Relaxed crystal structures

U2AsSe (C2/c), relaxed in r2SCAN+rVV10:
{"group": "C2/c", "cell": {"a": 8.073, "b": 8.458, "c": 6.875, "beta": 121.77}, "sites": [["U", "8f", 0.248, 0.1251, 0.247], ["As", "4e", 0, 0.8744, 0.25], ["Se", "4e", 0, 0.3758, 0.25]]}

U2CN (I41/amd), relaxed in r2SCAN+rVV10:
{"group": "I4_1/amd", "origin": 2, "cell": {"a": 4.932, "c": 9.872}, "sites": [["U", "8e", 0, 0.25, 0.1268], ["C", "4a", 0, 0.75, 0.125], ["N", "4b", 0, 0.25, 0.375]]}

U2CN (I41/amd), relaxed in PBE:
{"group": "I4_1/amd", "origin": 2, "cell": {"a": 4.911, "c": 9.824}, "sites": [["U", "8e", 0, 0.25, 0.1271], ["C", "4a", 0, 0.75, 0.125], ["N", "4b", 0, 0.25, 0.375]]}

U2AsP (C2/c), relaxed in r2SCAN+rVV10:
{"group": "C2/c", "cell": {"a": 8.334, "b": 7.932, "c": 6.865, "beta": 123.4}, "sites": [["U", "8f", 0.2463, 0.125, 0.242], ["As", "4e", 0, 0.3751, 0.25], ["P", "4e", 0, 0.8747, 0.25]]}

U2AsP (R-3m), relaxed in r2SCAN+rVV10:
{"group": "R-3m", "cell": {"a": 3.97, "c": 20.899}, "sites": [["U", "6c", 0, 0, 0.2533], ["P", "3a", 0, 0, 0], ["As", "3b", 0, 0, 0.5]]}

U2BiSb (R-3m), relaxed in r2SCAN+rVV10:
{"group": "R-3m", "cell": {"a": 4.376, "c": 23.019}, "sites": [["U", "6c", 0, 0, 0.2523], ["Sb", "3a", 0, 0, 0], ["Bi", "3b", 0, 0, 0.5]]}

UPH (P-6m2), relaxed in r2SCAN+rVV10:
{"group": "P-6m2", "cell": {"a": 3.836, "c": 3.715}, "sites": [["U", "1a", 0, 0, 0], ["P", "1d", "1/3", "2/3", 0.5], ["H", "1e", "2/3", "1/3", 0]]}

U2PN (P63/mmc), relaxed in r2SCAN+rVV10:
{"group": "P6_3/mmc", "cell": {"a": 3.576, "c": 13.232}, "sites": [["U", "4f", "1/3", "2/3", 0.1067], ["P", "2d", "1/3", "2/3", 0.75], ["N", "2a", 0, 0, 0]]}

U2PN (C2/m), relaxed in r2SCAN+rVV10:
{"group": "C2/m", "cell": {"a": 6.62, "b": 3.59, "c": 6.378, "beta": 107.85}, "sites": [["U", "4i", 0.2412, 0, 0.7162], ["P", "2a", 0, 0, 0], ["N", "2d", 0, 0.5, 0.5]]}

U2PS (R-3m), relaxed in r2SCAN+rVV10:
{"group": "R-3m", "cell": {"a": 3.862, "c": 20.531}, "sites": [["U", "6c", 0, 0, 0.2504], ["P", "3a", 0, 0, 0], ["S", "3b", 0, 0, 0.5]]}
